Relaxed crystal structures

Pd8AsS (P-4), relaxed in HSE06:
{"group": "P-4", "cell": {"a": 5.173, "c": 5.633}, "sites": [["Pd", "4h", 0.3583, 0.2285, 0.155], ["Pd", "4h", 0.1381, 0.7363, 0.3412], ["As", "1d", 0.5, 0.5, 0.5], ["S", "1a", 0, 0, 0]]}

Pd6AsS (P21/m), relaxed in HSE06:
{"group": "P2_1/m", "cell": {"a": 6.249, "b": 7.496, "c": 5.228, "beta": 88.8}, "sites": [["Pd", "2e", 0.0488, 0.25, 0.8652], ["Pd", "2e", 0.5192, 0.25, 0.633], ["Pd", "4f", 0.1783, 0.0586, 0.3421], ["Pd", "4f", 0.6715, 0.0657, 0.1538], ["As", "2e", 0.8768, 0.25, 0.457], ["S", "2e", 0.382, 0.25, 0.0493]]}

Pd6Cu2AsS (P2), relaxed in HSE06:
{"group": "P2", "cell": {"a": 5.256, "b": 5.56, "c": 5.054, "beta": 90.24}, "sites": [["Cu", "2e", 0.2333, 0.155, 0.3526], ["Pd", "2e", 0.639, 0.8501, 0.2373], ["Pd", "2e", 0.7447, 0.3331, 0.1514], ["Pd", "2e", 0.857, 0.6618, 0.7358], ["As", "1d", 0.5, 0.5028, 0.5], ["S", "1a", 0, -0.0029, 0]]}

Pd6AsS (Pmc21), relaxed in HSE06:
{"group": "Pmc2_1", "cell": {"a": 7.434, "b": 5.372, "c": 6.281}, "sites": [["As", "2a", 0, 0.2012, 0.877], ["Pd", "2a", 0, 0.622, 0.0135], ["Pd", "4c", 0.188, 0.1152, 0.1904], ["S", "2b", 0.5, 0.3012, 0.2032], ["Pd", "2b", 0.5, 0.982, 0.965], ["Pd", "4c", 0.2985, 0.3835, 0.7912]]}

Pd6AsS (Pmc21), relaxed in HSEsol:
{"group": "Pmc2_1", "cell": {"a": 7.365, "b": 5.343, "c": 6.142}, "sites": [["As", "2a", 0, 0.1933, 0.877], ["Pd", "2a", 0, 0.6102, 0.0159], ["Pd", "4c", 0.1891, 0.1242, 0.1985], ["S", "2b", 0.5, 0.3061, 0.2064], ["Pd", "2b", 0.5, 0.9764, 0.9739], ["Pd", "4c", 0.3008, 0.374, 0.789]]}

Pd6AsS (C2), relaxed in HSE06:
{"group": "I2", "cell": {"a": 9.389, "b": 4.794, "c": 10.71, "beta": 88.47}, "sites": [["Pd", "4c", 0.1069, 0.239, 0.0875], ["Pd", "4c", 0.9215, 0.7685, 0.1088], ["Pd", "4c", -0.01, 0.9741, 0.3622], ["Pd", "4c", 0.6412, -0.0198, 0.039], ["Pd", "4c", 0.2312, 0.741, 0.1765], ["Pd", "4c", 0.8151, 0.2784, 0.2015], ["As", "4c", 0.0337, 0.4876, 0.2825], ["S", "4c", 0.7345, 0.5111, 0.0279]]}

Pd6AsS (P21/c), relaxed in HSE06:
{"group": "P2_1/c", "cell": {"a": 15.167, "b": 5.373, "c": 6.12, "beta": 90.45}, "sites": [["As", "4e", 0.1322, 0.454, 0.8878], ["Pd", "4e", 0.1168, 0.8705, 0.0245], ["Pd", "4e", 0.0321, 0.3383, 0.1774], ["Pd", "4e", 0.2196, 0.3723, 0.2145], ["S", "4e", 0.3817, 0.5583, 0.2381], ["Pd", "4e", 0.3725, 0.2414, 0.9937], ["Pd", "4e", 0.2758, 0.6319, 0.7876], ["Pd", "4e", 0.4741, 0.5949, 0.7568]]}
